Relaxed structures: Fm-3m LiI(110) on P-1 Mg2V2O7(001)

4 cells of LiI(110) on 4 of Mg2V2O7(001), with [1-11] along [210]; the film is strained by +4.5% and −0.8% in the plane and −0.6% along its normal. The learned potential PET-MAD placed the film on the substrate, for up to three pairs of terminations. DFT then relaxed up to 6 Å on each side of the interface, with the rest of the substrate held and the rest of the film rigid, and the same atoms of each slab alone.

The interface (36 I, 36 Li, 32 Mg, 112 O and 32 V atoms), relaxed in r2SCAN+rVV10:
248
Lattice="9.0616 5.3092 0 -1.5686 10.6184 0 0 0 51.2" pbc="T T F"
O 2.635 3.109 6.613
O 1.851 8.419 6.613
O 6.774 8.419 6.613
O 5.989 13.728 6.613
O 0.972 0.848 6.88
O 0.188 6.157 6.88
O 5.111 6.157 6.88
O 4.326 11.466 6.88
Mg 4.03 4.484 7.191
Mg 3.246 9.793 7.191
Mg 8.169 9.793 7.191
Mg 7.385 15.102 7.191
V 1.551 2.268 7.569
V 0.766 7.577 7.569
V 5.689 7.577 7.569
V 4.905 12.886 7.569
O 0.281 3.264 8.152
O 5.204 3.264 8.152
O -0.503 8.573 8.152
O 4.419 8.573 8.152
O 2.878 5.15 8.561
O 7.801 5.15 8.561
O 2.094 10.459 8.561
O 7.017 10.459 8.561
O 2.238 2.033 9.235
O 1.454 7.342 9.235
O 6.377 7.342 9.235
O 5.593 12.651 9.235
V 2.418 5.978 9.886
V 7.341 5.978 9.886
V 1.634 11.288 9.886
V 6.557 11.288 9.886
Mg 0.738 3.04 10.377
Mg -0.046 8.349 10.377
Mg 4.876 8.349 10.377
Mg 4.092 13.659 10.377
O 3.808 6.594 10.664
O 8.731 6.594 10.664
O 3.024 11.903 10.664
O 7.947 11.903 10.664
O 1.476 4.901 10.818
O 6.399 4.901 10.818
O 0.691 10.211 10.818
O 5.614 10.211 10.818
O 4.184 3.85 11.65
O 3.4 9.159 11.65
O 8.323 9.159 11.65
O 7.538 14.468 11.65
O 1.911 2.145 11.902
O 1.127 7.454 11.902
O 6.05 7.454 11.902
O 5.266 12.763 11.902
Mg 0.059 5.694 12.112
Mg 4.982 5.694 12.112
Mg -0.725 11.003 12.112
Mg 4.198 11.003 12.112
V 3.266 2.856 12.674
V 2.482 8.165 12.674
V 7.405 8.165 12.674
V 6.62 13.474 12.674
O 3.533 6.866 13.369
O 8.456 6.866 13.369
O 2.749 12.175 13.369
O 7.672 12.175 13.369
O 2.767 3.76 13.949
O 1.983 9.069 13.949
O 6.906 9.069 13.949
O 6.121 14.379 13.949
O 0.384 5.254 14.12
O 5.307 5.254 14.12
O -0.4 10.564 14.12
O 4.523 10.564 14.12
V 0.088 1.019 14.923
V -0.697 6.328 14.923
V 4.226 6.328 14.923
V 3.442 11.637 14.923
Mg 1.562 4.243 15.433
Mg 6.485 4.243 15.433
Mg 0.778 9.553 15.433
Mg 5.701 9.553 15.433
O 0.874 2.345 15.601
O 0.09 7.654 15.601
O 5.013 7.654 15.601
O 4.228 12.964 15.601
O 2.794 5.884 15.852
O 7.717 5.884 15.852
O 2.01 11.193 15.852
O 6.933 11.193 15.852
O 0.237 5.246 16.693
O 5.16 5.246 16.693
O -0.547 10.556 16.693
O 4.376 10.556 16.693
O 2.942 3.476 16.944
O 2.158 8.785 16.944
O 7.081 8.785 16.944
O 6.297 14.095 16.944
Mg 2.254 1.578 17.112
Mg 1.469 6.887 17.112
Mg 6.392 6.887 17.112
Mg 5.608 12.196 17.112
V 3.728 4.802 17.622
V 2.944 10.112 17.622
V 7.867 10.112 17.622
V 7.083 15.421 17.622
O 2.647 5.876 18.424
O 7.57 5.876 18.424
O 1.863 11.185 18.424
O 6.786 11.185 18.424
O 1.049 2.061 18.596
O 0.265 7.37 18.596
O 5.188 7.37 18.596
O 4.404 12.68 18.596
O -0.501 4.264 19.176
O 4.422 4.264 19.176
O -1.285 9.574 19.176
O 3.638 9.573 19.176
V 0.55 2.966 19.87
V -0.234 8.275 19.87
V 4.689 8.275 19.87
V 3.904 13.584 19.87
Mg 2.973 5.437 20.433
Mg 7.896 5.437 20.433
Mg 2.188 10.746 20.433
Mg 7.111 10.746 20.433
O 1.914 3.647 20.631
O 1.117 8.998 20.632
O 5.264 14.264 20.643
O 6.036 8.969 20.667
O 3.779 7.269 20.884
O 8.681 7.252 20.861
O 2.961 12.612 20.902
O 7.871 12.607 20.884
O 1.539 6.257 21.579
O 6.437 6.203 21.738
O 8.256 9.889 21.836
O 0.748 11.549 21.78
O 3.416 9.835 21.913
O 5.74 11.458 21.873
O 7.453 15.181 21.941
O 4.09 4.611 21.976
Mg 7.246 8.079 22.02
Mg 2.303 8.095 22.095
Mg 3.041 2.804 22.208
Mg 6.42 13.373 22.177
V 0.563 5.275 22.583
V 5.495 5.198 22.735
V -0.218 10.496 22.714
V 4.753 10.426 22.817
O 1.454 3.876 23.261
O 0.77 9.106 23.295
O 4.834 14.368 23.299
O 5.679 9.094 23.661
O 0.126 6.292 23.779
O 7.972 7.816 23.86
O 4.166 11.373 24.01
O 0.946 0.623 24.108
O 5.128 6.038 24.115
O 2.851 7.928 24.188
O 3.356 2.611 24.348
O 6.838 13.134 24.39
V 2.048 3.596 24.95
V 6.975 8.705 24.886
V 1.581 8.864 24.863
V 5.515 14.074 24.942
Mg 3.678 6.542 25.273
O 2.369 5.153 25.431
Mg 8.712 6.559 25.426
Mg -0.883 6.77 25.389
O 7.715 10.108 25.411
Mg 2.95 12.054 25.375
O 7.58 4.898 25.572
O 2.122 10.242 25.631
O 0.804 2.9 25.845
O 0.664 7.976 25.98
O 4.406 13.309 25.988
O 7.115 7.7 26.278
Li -0.482 3.822 26.991
I 4.141 7.805 27.66
Li 1.227 8.751 27.679
I 3.261 3.41 27.923
I -0.705 10.695 27.93
Li 4.403 13.412 27.904
Li 6.802 6.824 27.958
I 6.832 11.987 27.969
Li 3.602 5.702 29.819
I 8.228 8.591 29.783
Li 2.066 1.765 29.883
I 6.445 4.71 29.92
Li 7.572 13.991 29.932
I 3.166 11.084 29.953
I 1.111 7.231 30.06
Li 5.772 10.026 30.181
Li 2.143 9.19 31.935
I 2.833 3.89 32.002
Li 0.199 5.307 32.036
I 4.783 7.882 32.022
I -0.567 10.592 32.042
Li 3.864 13.087 31.992
Li 7.41 6.58 32.053
I 6.611 11.949 32.092
Li 1.932 1.935 34.126
I 6.463 4.59 34.126
Li 3.805 5.917 34.126
I 1.147 7.245 34.126
I 8.336 8.572 34.126
Li 5.678 9.899 34.126
I 3.021 11.227 34.126
Li 7.552 13.881 34.126
I 2.868 3.926 36.224
Li 0.211 5.254 36.224
Li 7.399 6.581 36.224
I 4.742 7.908 36.224
Li 2.084 9.236 36.224
I -0.573 10.563 36.224
I 6.615 11.89 36.224
Li 3.957 13.218 36.224
Li 1.932 1.935 38.323
I 6.463 4.59 38.323
Li 3.805 5.917 38.323
I 1.147 7.245 38.323
I 8.336 8.572 38.323
Li 5.678 9.899 38.323
I 3.021 11.227 38.323
Li 7.552 13.881 38.323
Li 0.213 5.264 40.277
Li 7.401 6.592 40.277
Li 2.086 9.246 40.277
Li 3.959 13.228 40.277
I 2.867 3.922 40.381
I 4.74 7.904 40.381
I -0.575 10.559 40.381
I 6.613 11.886 40.381
I 6.467 4.597 42.44
I 1.152 7.251 42.44
I 8.34 8.579 42.44
I 3.025 11.233 42.44
Li 1.94 1.956 42.771
Li 3.813 5.938 42.771
Li 5.687 9.92 42.771
Li 7.56 13.902 42.771
Li 0.211 5.264 44.138
Li 7.4 6.592 44.138
Li 2.084 9.246 44.138
Li 3.958 13.228 44.138
I 2.872 3.94 44.614
I 4.746 7.922 44.614
I -0.569 10.577 44.614
I 6.619 11.904 44.614

The strained slab of Fm-3m LiI(110) alone (36 I and 36 Li atoms), relaxed in r2SCAN+rVV10:
72
Lattice="9.0616 5.3092 0 -1.5686 10.6184 0 0 0 30.24" pbc="T T F"
I 2.846 3.938 6.733
I 4.72 7.92 6.733
I -0.596 10.575 6.733
I 6.593 11.902 6.733
Li 0.187 5.268 7.206
Li 7.375 6.595 7.206
Li 2.06 9.25 7.206
Li 3.933 13.232 7.206
Li 1.909 1.953 8.591
Li 3.783 5.935 8.591
Li 5.656 9.917 8.591
Li 7.529 13.899 8.591
I 6.439 4.602 8.912
I 1.124 7.257 8.912
I 8.313 8.584 8.912
I 2.998 11.239 8.912
I 2.844 3.937 10.955
I 4.717 7.918 10.955
I -0.598 10.573 10.955
I 6.59 11.9 10.955
Li 0.189 5.272 11.05
Li 7.378 6.599 11.05
Li 2.063 9.254 11.05
Li 3.936 13.236 11.05
Li 1.908 1.947 13.019
I 6.439 4.602 13.019
Li 3.781 5.929 13.019
I 1.124 7.257 13.019
I 8.312 8.584 13.019
Li 5.654 9.911 13.019
I 2.997 11.239 13.019
Li 7.528 13.893 13.019
I 2.845 3.938 15.118
Li 0.187 5.266 15.118
Li 7.375 6.593 15.118
I 4.718 7.92 15.118
Li 2.06 9.248 15.118
I -0.597 10.575 15.118
I 6.591 11.902 15.118
Li 3.934 13.229 15.118
Li 1.908 1.947 17.217
I 6.439 4.602 17.217
Li 3.781 5.929 17.217
I 1.124 7.257 17.217
I 8.312 8.584 17.217
Li 5.654 9.911 17.217
I 2.997 11.239 17.217
Li 7.528 13.893 17.217
Li 0.189 5.276 19.17
Li 7.377 6.604 19.17
Li 2.062 9.258 19.17
Li 3.936 13.24 19.17
I 2.843 3.934 19.274
I 4.716 7.916 19.274
I -0.599 10.571 19.274
I 6.59 11.898 19.274
I 6.443 4.608 21.334
I 1.128 7.263 21.334
I 8.316 8.59 21.334
I 3.001 11.245 21.334
Li 1.916 1.968 21.665
Li 3.789 5.95 21.665
Li 5.663 9.932 21.665
Li 7.536 13.914 21.665
Li 0.188 5.276 23.031
Li 7.376 6.603 23.031
Li 2.061 9.258 23.031
Li 3.934 13.24 23.031
I 2.849 3.952 23.507
I 4.722 7.934 23.507
I -0.593 10.588 23.507
I 6.595 11.916 23.507
